Relaxed surfaces of Ta2FeNiGe2 (P21/m)

Miller indices refer to the conventional cell with roughly a = 6.3 Å, b = 3.7 Å, c = 7.2 Å, beta = 90.5°. A slab's termination, or an adsorbate's site, needn't be the most stable one. Unless it was free, the lattice is the bulk crystal's, which may come from another functional.

A (112) slab with H added as an adsorbate (16 Fe, 32 Ge, 1 H, 16 Ni and 32 Ta atoms), relaxed in RPBE with the first 48 atoms held:
97
Lattice="10.2173 0 0 4.8511 14.0188 0 0 0 23.5174" pbc="T T F"
Ge 9.517 5.288 6.131
Ge 11.943 12.298 6.131
Ge 6.073 3.3 6.189
Ge 8.499 10.31 6.189
Ni 10.789 3.315 6.435
Ni 13.215 10.325 6.435
Ta 7.04 0.858 6.757
Ta 9.466 7.868 6.757
Ta 2.04 0.433 6.944
Ge 2.886 3.066 6.892
Ta 4.466 7.443 6.944
Ge 5.312 10.076 6.892
Ge 9.699 1.237 6.953
Fe 4.573 1.308 6.988
Fe 4.472 4.937 6.971
Ge 12.124 8.247 6.953
Fe 6.998 8.317 6.988
Fe 6.897 11.947 6.971
Ta 7.023 5.805 7.204
Ta 9.448 12.815 7.204
Ni 8.331 3.313 7.314
Ta 12.102 5.576 7.273
Ni 10.757 10.323 7.314
Ta 14.527 12.586 7.273
Ni 9.486 5.556 8.615
Ni 11.912 12.565 8.615
Ta 10.884 3.015 8.898
Ta 13.31 10.025 8.898
Ge 5.757 0.564 8.95
Ta 5.792 3.291 8.953
Ge 4.955 5.902 9.024
Ge 8.183 7.573 8.95
Ta 8.217 10.3 8.953
Ge 7.381 12.912 9.024
Fe 0.486 0.211 9.161
Fe 3.225 4.227 9.184
Fe 2.911 7.22 9.161
Fe 5.651 11.236 9.184
Ta 8.411 1.085 9.429
Ta 3.21 1.552 9.398
Ta 10.837 8.094 9.429
Ta 5.636 8.562 9.398
Ge 8.375 3.712 9.761
Ge 10.801 10.722 9.761
Ge 11.542 5.488 9.913
Ni 7.104 5.683 9.908
Ge 13.967 12.497 9.913
Ni 9.529 12.692 9.908
Ni 5.533 1.326 11.108
Ge 1.102 1.521 11.104
Ni 7.981 8.333 11.115
Ge 3.53 8.535 11.107
Ge 4.266 3.298 11.256
Ge 6.707 10.303 11.259
Ta 9.435 5.459 11.617
Ta 4.235 5.929 11.585
Ta 11.857 12.484 11.602
Ta 6.653 12.932 11.59
Fe 9.41 2.771 11.826
Fe 11.827 9.777 11.823
Fe 12.163 6.808 11.851
Fe 14.579 13.812 11.856
Ge 7.679 1.111 11.991
Ge 10.123 8.106 12.023
Ta 6.851 3.723 12.066
Ta 1.75 3.993 12.119
Ge 6.888 6.448 12.066
Ta 9.297 10.726 12.081
Ta 4.191 10.996 12.111
Ge 9.308 13.456 12.067
Ni 3.153 1.456 12.401
Ni 5.587 8.467 12.397
Ta 0.538 1.427 13.743
Ni 4.306 3.696 13.699
Ni 6.74 10.712 13.706
Ta 5.613 1.21 13.816
Ta 8.045 8.213 13.813
Ta 2.963 8.437 13.752
Fe 8.156 2.075 14.045
Fe 8.066 5.689 14.029
Ge 2.952 5.763 14.041
Ge 12.183 10.978 14.029
Fe 10.49 12.732 14.033
Ge 9.743 3.923 14.115
Ta 10.59 6.507 14.084
Fe 10.57 9.103 14.076
Ge 5.364 12.778 14.068
Ta 13.024 13.604 14.077
Ta 5.607 6.163 14.262
Ta 8.023 13.177 14.263
Ni 1.837 3.717 14.586
Ni 4.265 10.703 14.574
Ge 6.555 3.715 14.832
Ge 8.987 10.739 14.833
Ge 3.114 1.743 14.88
Ge 5.549 8.74 14.88
H 11.556 8.117 15.024

A (112) slab with H added as an adsorbate (16 Fe, 32 Ge, 1 H, 16 Ni and 32 Ta atoms), relaxed in RPBE with the first 48 atoms held:
97
Lattice="10.2173 0 0 4.8511 14.0188 0 0 0 23.5174" pbc="T T F"
Ge 9.517 5.288 6.131
Ge 11.943 12.298 6.131
Ge 6.073 3.3 6.189
Ge 8.499 10.31 6.189
Ni 10.789 3.315 6.435
Ni 13.215 10.325 6.435
Ta 7.04 0.858 6.757
Ta 9.466 7.868 6.757
Ta 2.04 0.433 6.944
Ge 2.886 3.066 6.892
Ta 4.466 7.443 6.944
Ge 5.312 10.076 6.892
Ge 9.699 1.237 6.953
Fe 4.573 1.308 6.988
Fe 4.472 4.937 6.971
Ge 12.124 8.247 6.953
Fe 6.998 8.317 6.988
Fe 6.897 11.947 6.971
Ta 7.023 5.805 7.204
Ta 9.448 12.815 7.204
Ni 8.331 3.313 7.314
Ta 12.102 5.576 7.273
Ni 10.757 10.323 7.314
Ta 14.527 12.586 7.273
Ni 9.486 5.556 8.615
Ni 11.912 12.565 8.615
Ta 10.884 3.015 8.898
Ta 13.31 10.025 8.898
Ge 5.757 0.564 8.95
Ta 5.792 3.291 8.953
Ge 4.955 5.902 9.024
Ge 8.183 7.573 8.95
Ta 8.217 10.3 8.953
Ge 7.381 12.912 9.024
Fe 0.486 0.211 9.161
Fe 3.225 4.227 9.184
Fe 2.911 7.22 9.161
Fe 5.651 11.236 9.184
Ta 8.411 1.085 9.429
Ta 3.21 1.552 9.398
Ta 10.837 8.094 9.429
Ta 5.636 8.562 9.398
Ge 8.375 3.712 9.761
Ge 10.801 10.722 9.761
Ge 11.542 5.488 9.913
Ni 7.104 5.683 9.908
Ge 13.967 12.497 9.913
Ni 9.529 12.692 9.908
Ni 5.555 1.328 11.121
Ge 1.105 1.525 11.105
Ni 7.959 8.338 11.107
Ge 3.527 8.53 11.103
Ge 4.27 3.294 11.253
Ge 6.693 10.308 11.256
Ta 9.431 5.457 11.614
Ta 4.225 5.92 11.588
Ta 11.859 12.455 11.609
Ta 6.666 12.933 11.585
Fe 9.409 2.775 11.842
Fe 11.834 9.778 11.822
Fe 12.155 6.802 11.861
Fe 14.588 13.81 11.857
Ge 7.699 1.099 12.015
Ge 10.105 8.114 11.991
Ta 6.857 3.719 12.059
Ta 1.757 3.993 12.122
Ge 6.881 6.451 12.065
Ta 9.279 10.734 12.067
Ta 4.18 11.001 12.118
Ge 9.319 13.464 12.067
Ni 3.164 1.456 12.402
Ni 5.578 8.472 12.4
Ta 0.54 1.434 13.743
Ni 4.309 3.689 13.697
Ta 2.966 8.428 13.742
Ni 6.738 10.717 13.701
Ta 5.641 1.199 13.839
Ta 8.039 8.235 13.814
Fe 8.078 5.754 14.027
Fe 10.587 9.071 14.044
Fe 10.489 12.676 14.019
Fe 8.146 2.042 14.089
Ge 9.711 3.928 14.122
Ge 2.944 5.763 14.071
Ta 10.594 6.559 14.07
Ge 12.171 10.922 14.115
Ge 5.396 12.789 14.065
Ta 13.057 13.496 14.059
Ta 5.595 6.197 14.259
Ta 8.049 13.167 14.265
Ni 1.827 3.695 14.582
Ni 4.267 10.739 14.58
Ge 6.565 3.787 14.779
Ge 8.989 10.713 14.833
Ge 3.13 1.732 14.879
Ge 5.539 8.767 14.882
H 7.391 0.98 15.145

A (112) slab with N added as an adsorbate (16 Fe, 32 Ge, 1 N, 16 Ni and 32 Ta atoms), relaxed in RPBE with the first 48 atoms held:
97
Lattice="10.2173 0 0 4.8511 14.0188 0 0 0 23.5174" pbc="T T F"
Ge 9.517 5.288 6.131
Ge 11.943 12.298 6.131
Ge 6.073 3.3 6.189
Ge 8.499 10.31 6.189
Ni 10.789 3.315 6.435
Ni 13.215 10.325 6.435
Ta 7.04 0.858 6.757
Ta 9.466 7.868 6.757
Ta 2.04 0.433 6.944
Ge 2.886 3.066 6.892
Ta 4.466 7.443 6.944
Ge 5.312 10.076 6.892
Ge 9.699 1.237 6.953
Fe 4.573 1.308 6.988
Fe 4.472 4.937 6.971
Ge 12.124 8.247 6.953
Fe 6.998 8.317 6.988
Fe 6.897 11.947 6.971
Ta 7.023 5.805 7.204
Ta 9.448 12.815 7.204
Ni 8.331 3.313 7.314
Ta 12.102 5.576 7.273
Ni 10.757 10.323 7.314
Ta 14.527 12.586 7.273
Ni 9.486 5.556 8.615
Ni 11.912 12.565 8.615
Ta 10.884 3.015 8.898
Ta 13.31 10.025 8.898
Ge 5.757 0.564 8.95
Ta 5.792 3.291 8.953
Ge 4.955 5.902 9.024
Ge 8.183 7.573 8.95
Ta 8.217 10.3 8.953
Ge 7.381 12.912 9.024
Fe 0.486 0.211 9.161
Fe 3.225 4.227 9.184
Fe 2.911 7.22 9.161
Fe 5.651 11.236 9.184
Ta 8.411 1.085 9.429
Ta 3.21 1.552 9.398
Ta 10.837 8.094 9.429
Ta 5.636 8.562 9.398
Ge 8.375 3.712 9.761
Ge 10.801 10.722 9.761
Ge 11.542 5.488 9.913
Ni 7.104 5.683 9.908
Ge 13.967 12.497 9.913
Ni 9.529 12.692 9.908
Ni 5.515 1.316 11.107
Ge 1.112 1.512 11.079
Ni 8.053 8.315 11.133
Ge 3.56 8.524 11.084
Ge 4.283 3.299 11.245
Ge 6.727 10.271 11.257
Ta 9.447 5.504 11.62
Ta 4.273 5.919 11.586
Ta 11.846 12.528 11.586
Ta 6.614 12.91 11.582
Fe 9.402 2.706 11.761
Fe 12.182 6.841 11.785
Fe 11.889 9.796 11.763
Fe 14.552 13.851 11.862
Ge 7.654 1.13 11.994
Ta 6.875 3.74 12.105
Ta 1.756 3.98 12.084
Ge 6.931 6.468 12.117
Ge 10.181 8.114 12.144
Ta 9.318 10.743 12.096
Ta 4.187 10.988 12.087
Ge 9.275 13.452 12.065
Ni 3.141 1.477 12.405
Ni 5.58 8.464 12.407
Ta 0.612 1.349 13.699
Ni 4.264 3.689 13.667
Ta 13.033 8.425 13.672
Ni 6.654 10.706 13.685
Ta 5.585 1.156 13.796
Ge 9.767 3.828 13.934
Ta 8.057 8.243 13.935
Ge 2.907 5.768 14.021
Fe 10.532 9.462 14.033
Ge 12.253 11.037 14.019
Fe 10.376 12.523 14.038
Fe 8.057 2.125 14.077
Fe 7.921 5.409 14.107
Ta 10.538 6.404 14.132
Ge 5.311 12.746 14.078
Ta 13.013 13.642 14.053
Ta 5.533 6.106 14.248
Ta 7.941 13.232 14.232
Ni 1.82 3.707 14.569
Ni 4.255 10.662 14.576
Ge 3.12 1.754 14.898
Ge 6.399 3.63 14.91
Ge 5.454 8.684 14.865
Ge 8.784 10.781 14.882
N 8.85 6.835 15.032

A (112) slab with N added as an adsorbate (16 Fe, 32 Ge, 1 N, 16 Ni and 32 Ta atoms), relaxed in RPBE with the first 48 atoms held:
97
Lattice="10.2173 0 0 4.8511 14.0188 0 0 0 23.5174" pbc="T T F"
Ge 9.517 5.288 6.131
Ge 11.943 12.298 6.131
Ge 6.073 3.3 6.189
Ge 8.499 10.31 6.189
Ni 10.789 3.315 6.435
Ni 13.215 10.325 6.435
Ta 7.04 0.858 6.757
Ta 9.466 7.868 6.757
Ta 2.04 0.433 6.944
Ge 2.886 3.066 6.892
Ta 4.466 7.443 6.944
Ge 5.312 10.076 6.892
Ge 9.699 1.237 6.953
Fe 4.573 1.308 6.988
Fe 4.472 4.937 6.971
Ge 12.124 8.247 6.953
Fe 6.998 8.317 6.988
Fe 6.897 11.947 6.971
Ta 7.023 5.805 7.204
Ta 9.448 12.815 7.204
Ni 8.331 3.313 7.314
Ta 12.102 5.576 7.273
Ni 10.757 10.323 7.314
Ta 14.527 12.586 7.273
Ni 9.486 5.556 8.615
Ni 11.912 12.565 8.615
Ta 10.884 3.015 8.898
Ta 13.31 10.025 8.898
Ge 5.757 0.564 8.95
Ta 5.792 3.291 8.953
Ge 4.955 5.902 9.024
Ge 8.183 7.573 8.95
Ta 8.217 10.3 8.953
Ge 7.381 12.912 9.024
Fe 0.486 0.211 9.161
Fe 3.225 4.227 9.184
Fe 2.911 7.22 9.161
Fe 5.651 11.236 9.184
Ta 8.411 1.085 9.429
Ta 3.21 1.552 9.398
Ta 10.837 8.094 9.429
Ta 5.636 8.562 9.398
Ge 8.375 3.712 9.761
Ge 10.801 10.722 9.761
Ge 11.542 5.488 9.913
Ni 7.104 5.683 9.908
Ge 13.967 12.497 9.913
Ni 9.529 12.692 9.908
Ni 5.585 1.335 11.12
Ge 1.11 1.532 11.088
Ni 7.961 8.342 11.103
Ge 3.527 8.525 11.102
Ge 4.277 3.288 11.269
Ge 6.71 10.313 11.257
Ta 9.411 5.473 11.603
Ta 4.202 5.918 11.591
Ta 11.869 12.452 11.596
Ta 6.716 12.94 11.579
Fe 9.391 2.737 11.83
Fe 11.822 9.743 11.809
Fe 14.635 13.814 11.828
Fe 12.145 6.805 11.854
Ge 7.719 1.077 12.043
Ge 10.094 8.106 11.992
Ta 6.886 3.729 12.093
Ta 1.733 3.994 12.131
Ge 6.862 6.467 12.059
Ta 9.308 10.755 12.101
Ta 4.187 10.986 12.093
Ge 9.368 13.486 12.099
Ni 3.127 1.459 12.393
Ni 5.573 8.484 12.393
Ta 10.669 1.398 13.709
Ni 4.228 3.775 13.713
Ta 2.938 8.439 13.744
Ni 6.787 10.709 13.697
Ta 5.473 1.436 13.847
Ta 8.034 8.261 13.815
Fe 8.036 5.773 14.027
Ge 12.089 10.91 14.043
Ta 13.168 13.355 14.039
Ge 9.587 3.892 14.077
Ge 2.894 5.798 14.085
Ta 10.537 6.52 14.07
Fe 10.56 9.024 14.06
Ge 5.481 12.745 14.051
Fe 10.548 12.839 14.098
Fe 8.051 1.947 14.19
Ta 5.556 6.239 14.248
Ta 8.074 13.202 14.283
Ni 1.714 3.745 14.581
Ni 4.224 10.761 14.554
Ge 6.529 3.84 14.808
N 6.823 0.361 14.857
Ge 2.972 1.768 14.883
Ge 5.523 8.808 14.873
Ge 9.054 10.765 14.869

A (112) slab (16 Fe, 32 Ge, 16 Ni and 32 Ta atoms), relaxed in RPBE with the first 48 atoms held:
96
Lattice="10.2173 0 0 4.8511 14.0188 0 0 0 23.5174" pbc="T T F"
Ge 9.517 5.288 6.131
Ge 11.943 12.298 6.131
Ge 6.073 3.3 6.189
Ge 8.499 10.31 6.189
Ni 10.789 3.315 6.435
Ni 13.215 10.325 6.435
Ta 7.04 0.858 6.757
Ta 9.466 7.868 6.757
Ta 2.04 0.433 6.944
Ge 2.886 3.066 6.892
Ta 4.466 7.443 6.944
Ge 5.312 10.076 6.892
Ge 9.699 1.237 6.953
Fe 4.573 1.308 6.988
Fe 4.472 4.937 6.971
Ge 12.124 8.247 6.953
Fe 6.998 8.317 6.988
Fe 6.897 11.947 6.971
Ta 7.023 5.805 7.204
Ta 9.448 12.815 7.204
Ni 8.331 3.313 7.314
Ta 12.102 5.576 7.273
Ni 10.757 10.323 7.314
Ta 14.527 12.586 7.273
Ni 9.486 5.556 8.615
Ni 11.912 12.565 8.615
Ta 10.884 3.015 8.898
Ta 13.31 10.025 8.898
Ge 5.757 0.564 8.95
Ta 5.792 3.291 8.953
Ge 4.955 5.902 9.024
Ge 8.183 7.573 8.95
Ta 8.217 10.3 8.953
Ge 7.381 12.912 9.024
Fe 0.486 0.211 9.161
Fe 3.225 4.227 9.184
Fe 2.911 7.22 9.161
Fe 5.651 11.236 9.184
Ta 8.411 1.085 9.429
Ta 3.21 1.552 9.398
Ta 10.837 8.094 9.429
Ta 5.636 8.562 9.398
Ge 8.375 3.712 9.761
Ge 10.801 10.722 9.761
Ge 11.542 5.488 9.913
Ni 7.104 5.683 9.908
Ge 13.967 12.497 9.913
Ni 9.529 12.692 9.908
Ni 5.537 1.325 11.11
Ge 1.101 1.521 11.105
Ni 7.963 8.335 11.11
Ge 3.527 8.53 11.105
Ge 4.267 3.296 11.257
Ge 6.692 10.305 11.257
Ta 9.432 5.454 11.62
Ta 4.231 5.922 11.589
Ta 11.857 12.463 11.62
Ta 6.656 12.931 11.589
Fe 9.417 2.781 11.834
Fe 11.843 9.791 11.834
Fe 12.156 6.799 11.859
Fe 14.581 13.807 11.86
Ge 7.685 1.107 11.992
Ge 10.111 8.116 11.993
Ta 6.849 3.718 12.064
Ta 1.758 3.993 12.12
Ge 6.886 6.444 12.067
Ta 9.274 10.727 12.064
Ta 4.184 11.002 12.12
Ge 9.31 13.454 12.066
Ni 3.155 1.452 12.403
Ni 5.581 8.461 12.402
Ta 0.543 1.434 13.745
Ni 4.31 3.694 13.704
Ta 2.968 8.443 13.746
Ni 6.736 10.704 13.705
Ta 5.619 1.203 13.813
Ta 8.045 8.212 13.813
Fe 8.173 2.07 14.044
Fe 8.068 5.697 14.029
Fe 10.598 9.08 14.045
Fe 10.495 12.708 14.028
Ge 9.757 3.943 14.129
Ge 2.945 5.772 14.067
Ta 10.604 6.576 14.072
Ge 12.182 10.952 14.13
Ge 5.371 12.781 14.068
Ta 13.029 13.585 14.072
Ta 5.605 6.148 14.261
Ta 8.03 13.158 14.261
Ni 1.853 3.694 14.585
Ni 4.278 10.703 14.586
Ge 6.568 3.704 14.828
Ge 8.994 10.715 14.828
Ge 3.126 1.72 14.887
Ge 5.551 8.729 14.887
